Relaxed surfaces of Y5Cu2 (C2/c)

Miller indices refer to the conventional cell with roughly a = 16.5 Å, b = 6.6 Å, c = 6.9 Å, beta = 95.9°. A slab's termination, or an adsorbate's site, needn't be the most stable one. Unless it was free, the lattice is the bulk crystal's, which may come from another functional.

A (20-1) slab with H2O added as an adsorbate (Cu8H2OY20), relaxed in r2SCAN with the first 14 atoms held:
31
Lattice="6.5813 0 0 3.2907 10.2065 0 0 0 24.9344" pbc="T T F"
Y 5.863 8.015 6.403
Cu 7.823 5.937 6.521
Y 7.181 3.011 6.989
Y 3.944 4.973 7.199
Y 3.921 1.129 7.282
Cu 1.27 0.266 7.496
Y 2.715 8.276 7.732
Y 7.029 5.876 9.102
Cu 5.327 3.542 9.151
Y 6.264 0.99 9.794
Y 5.865 9.256 9.8
Y 2.622 3.002 9.924
Cu 8.535 8.644 10.382
Y 3.732 6.336 10.556
Y 6.147 3.869 11.875
Cu 1.339 1.561 12.048
Y 7.256 7.216 12.504
Y 4.004 0.947 12.656
Y 3.612 9.217 12.655
Y 2.861 4.334 13.331
Cu 4.548 6.672 13.267
Y 7.158 1.944 14.693
Cu 8.606 9.941 14.946
Y 5.943 5.26 15.207
Y 5.961 9.051 15.18
Y 2.693 7.158 15.445
Cu 1.994 4.244 15.93
Y 4.032 2.238 16.118
H 5.769 2.972 18.087
O 4.841 2.738 18.31
H 4.459 3.526 18.719

A (20-1) slab with NH3 added as an adsorbate (Cu8H3NY20), relaxed in r2SCAN with the first 14 atoms held:
32
Lattice="6.5813 0 0 3.2907 10.2065 0 0 0 24.9344" pbc="T T F"
Y 5.863 8.015 6.403
Cu 7.823 5.937 6.521
Y 7.181 3.011 6.989
Y 3.944 4.973 7.199
Y 3.921 1.129 7.282
Cu 1.27 0.266 7.496
Y 2.715 8.276 7.732
Y 7.029 5.876 9.102
Cu 5.327 3.542 9.151
Y 6.264 0.99 9.794
Y 5.865 9.256 9.8
Y 2.622 3.002 9.924
Cu 8.535 8.644 10.382
Y 3.732 6.336 10.556
Y 6.139 3.871 11.879
Cu 1.336 1.568 12.063
Y 7.248 7.213 12.506
Y 4.005 0.943 12.63
Y 3.611 9.217 12.638
Y 2.847 4.333 13.328
Cu 4.543 6.666 13.276
Y 7.132 1.939 14.707
Cu 8.6 9.939 14.947
Y 5.919 5.247 15.235
Y 5.943 9.083 15.152
Y 2.688 7.189 15.441
Cu 2.009 4.276 15.916
Y 3.982 2.203 16.121
N 4.69 1.8 18.449
H 4.923 0.81 18.491
H 5.564 2.313 18.567
H 4.083 2.021 19.231

A (11-2) slab with H2O added as an adsorbate (Cu12H2OY30), relaxed in r2SCAN with the first 21 atoms held:
45
Lattice="8.9202 0 0 -3.3963 13.7875 0 0 0 23.3562" pbc="T T F"
Cu 3.918 12.731 6.382
Y -1.736 12.507 6.6
Y 5.156 1.255 6.825
Cu 4.238 4.072 6.751
Y 1.715 2.55 7.21
Y 5.207 6.678 7.223
Y -0.678 8.929 7.354
Y 4.748 10.175 7.539
Y 7.403 3.911 7.626
Y 1.666 6.069 7.848
Y 1.611 11.639 7.914
Cu 2.349 8.795 8.211
Cu 2.968 0.364 8.3
Y 8.133 0.344 8.513
Y 4.207 3.9 9.436
Cu 0.616 4.006 9.512
Cu -2.252 9.367 9.562
Y -1.377 6.607 9.912
Y -1.415 11.968 10.108
Y 5.065 0.333 10.266
Y 4.217 7.945 10.256
Y 0.918 9.257 10.572
Y 1.773 1.67 10.695
Y 4.003 11.444 10.851
Y 7.309 3.015 11.04
Cu 8.306 0.255 11.446
Cu 5.322 5.647 11.497
Y 1.67 5.702 11.531
Y -2.171 9.229 12.339
Cu 2.972 9.259 12.575
Cu 3.673 0.783 12.698
Y 4.246 3.542 13.026
Y 0.95 11.725 12.971
Y 7.454 5.711 13.318
Y -2.139 13.207 13.397
Y 6.536 0.63 13.519
Y 4.19 7.076 13.692
Y 0.738 2.88 13.782
Y 0.785 8.354 14.069
Cu 1.667 5.519 14.201
Y 4.332 10.837 14.307
Cu -1.377 10.648 14.486
H 2.692 1.128 14.911
O 1.732 1.152 15.249
H 1.708 0.866 16.173

A (11-2) slab with H2O added as an adsorbate (Cu12H2OY30), relaxed in r2SCAN with the first 21 atoms held:
45
Lattice="8.9202 0 0 -3.3963 13.7875 0 0 0 23.3562" pbc="T T F"
Cu 3.918 12.731 6.382
Y -1.736 12.507 6.6
Y 5.156 1.255 6.825
Cu 4.238 4.072 6.751
Y 1.715 2.55 7.21
Y 5.207 6.678 7.223
Y -0.678 8.929 7.354
Y 4.748 10.175 7.539
Y 7.403 3.911 7.626
Y 1.666 6.069 7.848
Y 1.611 11.639 7.914
Cu 2.349 8.795 8.211
Cu 2.968 0.364 8.3
Y 8.133 0.344 8.513
Y 4.207 3.9 9.436
Cu 0.616 4.006 9.512
Cu -2.252 9.367 9.562
Y -1.377 6.607 9.912
Y -1.415 11.968 10.108
Y 5.065 0.333 10.266
Y 4.217 7.945 10.256
Y 0.918 9.255 10.57
Y 1.777 1.662 10.681
Y 4.011 11.427 10.861
Y 7.3 3.021 11.017
Cu 8.325 0.239 11.415
Cu 5.321 5.636 11.489
Y 1.663 5.698 11.527
Y -2.187 9.207 12.34
Cu 2.998 9.264 12.582
Cu 3.678 0.8 12.674
Y 1.001 11.758 12.928
Y 4.249 3.536 13.054
Y 7.451 5.707 13.318
Y -2.11 13.21 13.391
Y 6.651 0.673 13.54
Y 0.711 2.916 13.712
Y 4.191 7.054 13.668
Y 0.801 8.382 14.055
Cu 1.671 5.539 14.203
Cu -1.259 10.636 14.402
Y 4.345 10.835 14.401
H 6.048 10.275 16.354
O 5.094 10.334 16.605
H 4.877 9.478 16.997

A (11-2) slab with NH3 added as an adsorbate (Cu12H3NY30), relaxed in r2SCAN with the first 21 atoms held:
46
Lattice="8.9202 0 0 -3.3963 13.7875 0 0 0 23.3562" pbc="T T F"
Cu 3.918 12.731 6.382
Y -1.736 12.507 6.6
Y 5.156 1.255 6.825
Cu 4.238 4.072 6.751
Y 1.715 2.55 7.21
Y 5.207 6.678 7.223
Y -0.678 8.929 7.354
Y 4.748 10.175 7.539
Y 7.403 3.911 7.626
Y 1.666 6.069 7.848
Y 1.611 11.639 7.914
Cu 2.349 8.795 8.211
Cu 2.968 0.364 8.3
Y 8.133 0.344 8.513
Y 4.207 3.9 9.436
Cu 0.616 4.006 9.512
Cu -2.252 9.367 9.562
Y -1.377 6.607 9.912
Y -1.415 11.968 10.108
Y 5.065 0.333 10.266
Y 4.217 7.945 10.256
Y 0.917 9.256 10.563
Y 1.777 1.664 10.683
Y 4.005 11.431 10.849
Y 7.301 3.014 11.019
Cu 8.325 0.233 11.411
Cu 5.318 5.638 11.492
Y 1.667 5.696 11.528
Y -2.176 9.217 12.341
Cu 2.989 9.268 12.58
Cu 3.678 0.799 12.677
Y 0.983 11.743 12.939
Y 4.25 3.538 13.059
Y 7.449 5.705 13.314
Y -2.113 13.227 13.397
Y 6.655 0.663 13.54
Y 0.709 2.915 13.723
Y 4.195 7.071 13.674
Y 0.788 8.37 14.039
Cu 1.676 5.539 14.205
Cu -1.295 10.644 14.442
Y 4.351 10.864 14.387
N 4.619 10.569 16.823
H 5.469 10.015 16.916
H 3.875 10.09 17.32
H 4.789 11.455 17.291

A (30-1) slab with H2O added as an adsorbate (Cu16H2OY40), relaxed in r2SCAN with the first 28 atoms held:
59
Lattice="6.5813 0 0 0 25.0921 0 0 0 23.0053" pbc="T T F"
Y 3.53 8.856 6.491
Y 6.342 21.402 6.491
Y 0.801 11.879 6.672
Y 2.489 24.425 6.672
Y 6.015 1.404 6.801
Y 3.857 13.95 6.801
Cu 4.701 11.315 6.988
Cu 5.171 23.861 6.988
Cu 5.326 4.263 7.078
Cu 4.546 16.809 7.078
Y 0.53 6.491 7.214
Y 2.76 19.037 7.214
Y 2.638 3.203 7.383
Y 0.653 15.749 7.383
Y 3.917 6.262 8.787
Cu 2.1 8.531 8.835
Y 6.01 9.368 8.775
Y 5.955 18.809 8.787
Cu 1.19 21.077 8.835
Y 3.862 21.914 8.775
Cu 1.33 1.293 8.953
Cu 1.96 13.839 8.953
Y 2.977 11.206 9.116
Y 0.314 23.752 9.116
Y 6.291 3.657 9.526
Y 3.581 16.203 9.526
Y 4.027 0.606 9.623
Y 5.845 13.152 9.623
Y 0.739 6.742 10.845
Y 2.554 19.303 10.878
Y 2.997 3.698 10.978
Y 0.293 16.252 10.974
Y 3.612 8.712 11.407
Y 6.271 21.245 11.389
Cu 4.615 6.07 11.552
Cu 4.491 11.384 11.643
Cu 5.252 18.616 11.553
Y 0.628 1.093 11.721
Y 2.674 13.647 11.718
Y 2.721 23.083 11.727
Cu 5.392 23.92 11.67
Y 0.574 10.531 11.776
Y 5.925 4.148 13.119
Y 3.945 16.703 13.117
Y 3.823 0.862 13.288
Y 6.014 13.464 13.328
Cu 2.035 3.098 13.432
Cu 1.268 15.634 13.43
Cu 1.407 21.128 13.517
Cu 1.917 8.675 13.607
Y 2.694 5.976 13.69
Y 0.568 18.489 13.704
Y 5.825 7.934 13.78
Y 4.092 20.569 13.823
Y 0.239 23.587 14.013
Y 3.225 11.086 14.065
H 6.125 11.144 14.794
O 5.416 11.776 15.172
H 5.651 11.928 16.102

A (30-1) slab with H2O added as an adsorbate (Cu16H2OY40), relaxed in r2SCAN with the first 28 atoms held:
59
Lattice="6.5813 0 0 0 25.0921 0 0 0 23.0053" pbc="T T F"
Y 3.53 8.856 6.491
Y 6.342 21.402 6.491
Y 0.801 11.879 6.672
Y 2.489 24.425 6.672
Y 6.015 1.404 6.801
Y 3.857 13.95 6.801
Cu 4.701 11.315 6.988
Cu 5.171 23.861 6.988
Cu 5.326 4.263 7.078
Cu 4.546 16.809 7.078
Y 0.53 6.491 7.214
Y 2.76 19.037 7.214
Y 2.638 3.203 7.383
Y 0.653 15.749 7.383
Y 3.917 6.262 8.787
Cu 2.1 8.531 8.835
Y 6.01 9.368 8.775
Y 5.955 18.809 8.787
Cu 1.19 21.077 8.835
Y 3.862 21.914 8.775
Cu 1.33 1.293 8.953
Cu 1.96 13.839 8.953
Y 2.977 11.206 9.116
Y 0.314 23.752 9.116
Y 6.291 3.657 9.526
Y 3.581 16.203 9.526
Y 4.027 0.606 9.623
Y 5.845 13.152 9.623
Y 0.73 6.757 10.876
Y 2.562 19.305 10.882
Y 2.993 3.697 10.982
Y 0.295 16.249 10.979
Y 3.598 8.691 11.392
Y 6.288 21.249 11.388
Cu 4.613 6.062 11.558
Cu 5.26 18.62 11.556
Y 0.622 1.091 11.712
Y 0.568 10.535 11.73
Cu 4.477 11.37 11.671
Y 2.661 13.636 11.722
Y 2.732 23.111 11.719
Cu 5.414 23.92 11.717
Y 5.937 4.15 13.119
Y 3.943 16.708 13.12
Y 3.853 0.903 13.248
Y 6.042 13.413 13.288
Cu 1.259 15.641 13.427
Cu 1.984 3.036 13.464
Cu 1.88 8.571 13.518
Cu 1.438 21.132 13.503
Y 2.706 5.917 13.699
Y 0.569 18.504 13.704
Y 5.777 8.014 13.826
Y 4.11 20.606 13.809
Y 3.051 11.033 14.014
Y 0.287 23.601 14.107
H 0.519 0.97 15.219
O 0.423 0.172 15.812
H 1.118 0.265 16.477

A (30-1) slab with H2O added as an adsorbate (Cu16H2OY40), relaxed in r2SCAN with the first 28 atoms held:
59
Lattice="6.5813 0 0 0 25.0921 0 0 0 23.0053" pbc="T T F"
Y 3.53 8.856 6.491
Y 6.342 21.402 6.491
Y 0.801 11.879 6.672
Y 2.489 24.425 6.672
Y 6.015 1.404 6.801
Y 3.857 13.95 6.801
Cu 4.701 11.315 6.988
Cu 5.171 23.861 6.988
Cu 5.326 4.263 7.078
Cu 4.546 16.809 7.078
Y 0.53 6.491 7.214
Y 2.76 19.037 7.214
Y 2.638 3.203 7.383
Y 0.653 15.749 7.383
Y 3.917 6.262 8.787
Cu 2.1 8.531 8.835
Y 6.01 9.368 8.775
Y 5.955 18.809 8.787
Cu 1.19 21.077 8.835
Y 3.862 21.914 8.775
Cu 1.33 1.293 8.953
Cu 1.96 13.839 8.953
Y 2.977 11.206 9.116
Y 0.314 23.752 9.116
Y 6.291 3.657 9.526
Y 3.581 16.203 9.526
Y 4.027 0.606 9.623
Y 5.845 13.152 9.623
Y 0.734 6.754 10.877
Y 2.561 19.302 10.878
Y 2.997 3.703 10.978
Y 0.308 16.247 10.976
Y 3.6 8.699 11.388
Y 6.252 21.234 11.395
Cu 5.259 18.592 11.546
Cu 4.618 6.067 11.554
Cu 5.361 23.92 11.63
Y 0.619 1.101 11.71
Y 0.571 10.541 11.726
Cu 4.48 11.372 11.671
Y 2.66 13.635 11.719
Y 2.7 23.073 11.754
Y 5.922 4.155 13.123
Y 3.943 16.691 13.103
Y 3.806 0.874 13.298
Y 6.045 13.416 13.286
Cu 2.023 3.102 13.423
Cu 1.253 15.641 13.438
Cu 1.882 8.592 13.518
Cu 1.353 21.161 13.577
Y 2.717 5.956 13.705
Y 0.571 18.515 13.685
Y 5.78 8.026 13.821
Y 3.052 11.047 14.015
Y 4.057 20.595 13.959
Y 0.176 23.617 13.985
H 2.491 21.22 15.956
O 3.45 21.177 16.199
H 3.681 22.1 16.386

A (30-1) slab with NH3 added as an adsorbate (Cu16H3NY40), relaxed in r2SCAN with the first 28 atoms held:
60
Lattice="6.5813 0 0 0 25.0921 0 0 0 23.0053" pbc="T T F"
Y 3.53 8.856 6.491
Y 6.342 21.402 6.491
Y 0.801 11.879 6.672
Y 2.489 24.425 6.672
Y 6.015 1.404 6.801
Y 3.857 13.95 6.801
Cu 4.701 11.315 6.988
Cu 5.171 23.861 6.988
Cu 5.326 4.263 7.078
Cu 4.546 16.809 7.078
Y 0.53 6.491 7.214
Y 2.76 19.037 7.214
Y 2.638 3.203 7.383
Y 0.653 15.749 7.383
Y 3.917 6.262 8.787
Cu 2.1 8.531 8.835
Y 6.01 9.368 8.775
Y 5.955 18.809 8.787
Cu 1.19 21.077 8.835
Y 3.862 21.914 8.775
Cu 1.33 1.293 8.953
Cu 1.96 13.839 8.953
Y 2.977 11.206 9.116
Y 0.314 23.752 9.116
Y 6.291 3.657 9.526
Y 3.581 16.203 9.526
Y 4.027 0.606 9.623
Y 5.845 13.152 9.623
Y 0.74 6.755 10.868
Y 2.556 19.301 10.877
Y 2.991 3.694 10.973
Y 0.292 16.251 10.978
Y 3.623 8.688 11.416
Y 6.272 21.246 11.389
Cu 4.627 6.045 11.529
Cu 4.504 11.375 11.638
Cu 5.253 18.614 11.555
Y 0.628 1.092 11.72
Y 2.669 13.651 11.708
Y 2.722 23.086 11.727
Cu 5.393 23.92 11.671
Y 0.586 10.529 11.751
Y 5.936 4.156 13.116
Y 3.949 16.703 13.123
Y 3.829 0.867 13.29
Y 6.063 13.419 13.294
Cu 2.04 3.086 13.439
Cu 1.265 15.647 13.426
Cu 1.408 21.14 13.521
Cu 1.937 8.615 13.584
Y 2.734 5.951 13.659
Y 0.573 18.504 13.705
Y 4.092 20.572 13.823
Y 5.848 8.011 13.972
Y 3.086 11.097 13.984
Y 0.24 23.596 14.016
N 5.648 8.295 16.417
H 4.673 8.31 16.706
H 6.075 9.178 16.684
H 6.12 7.559 16.933
